Relaxed point defects in PdSi (Pnma)

Each is one defect in a periodic cell, named by the atoms that it adds and removes. Nearby atoms may have rearranged, and its site needn't be the most stable one. Unless it was free, the lattice is the bulk crystal's, which may come from another functional.

Rh in place of one Pd atom (Pd31RhSi32), relaxed in r2SCAN:
64
Lattice="-5.582 6.9017 -6.1317 5.582 6.9017 -6.1317 0 13.8034 -24.5268" pbc="T T T"
Si 0.986 25.02 -33.28
Pd -2.805 23.292 -32.541
Pd 2.776 23.283 -32.546
Pd -0.012 23.298 -31.826
Si -1.805 21.57 -31.095
Si 3.818 21.57 -31.065
Pd 0.026 21.571 -29.492
Si -0.975 19.847 -28.034
Si 0.989 18.123 -27.15
Pd 2.793 19.843 -26.43
Pd -2.808 19.852 -26.418
Pd -0.018 16.409 -25.697
Pd -0.009 19.846 -25.7
Si -1.811 18.124 -24.974
Si 3.771 18.116 -24.968
Si -3.767 16.397 -24.081
Si 1.771 16.354 -24.057
Pd 0.018 18.145 -23.354
Rh 0.019 14.669 -23.336
Pd -2.769 14.668 -22.629
Pd 2.824 14.667 -22.614
Si -0.953 12.957 -21.935
Si -0.954 16.38 -21.934
Si 0.956 14.669 -21.052
Si -4.589 14.668 -21.019
Pd -2.79 16.395 -20.299
Pd 2.774 16.385 -20.287
Pd -0.011 12.948 -19.573
Pd -0.011 16.389 -19.573
Si -1.802 14.668 -18.845
Si 3.777 14.668 -18.834
Si -3.758 12.941 -17.958
Si 1.809 12.942 -17.95
Pd 0.019 11.22 -17.223
Pd 0.022 14.669 -17.225
Pd -2.773 11.205 -16.504
Pd 2.813 11.22 -16.499
Si -0.975 9.49 -15.77
Si -0.979 12.942 -15.768
Si -4.595 11.218 -14.885
Si 0.989 11.214 -14.885
Si 0.977 14.668 -14.877
Pd -2.806 12.955 -14.151
Pd 2.776 12.946 -14.146
Pd -0.009 9.49 -13.436
Pd -0.019 12.928 -13.432
Si -1.811 11.212 -12.711
Si 3.771 11.221 -12.705
Si -3.773 9.493 -11.818
Si 1.824 9.493 -11.826
Pd 0.023 7.767 -11.092
Pd 0.018 11.192 -11.092
Pd -2.775 7.766 -10.363
Pd 2.816 7.766 -10.37
Si -0.981 6.049 -9.633
Si -0.981 9.484 -9.633
Si 0.985 7.767 -8.754
Pd -0.012 6.039 -7.299
Si 1.815 6.038 -5.686
Si -3.812 6.08 -5.662
Pd 0.019 4.313 -4.96
Pd -2.773 4.328 -4.24
Pd 2.814 4.314 -4.237
Si -0.98 2.592 -3.505
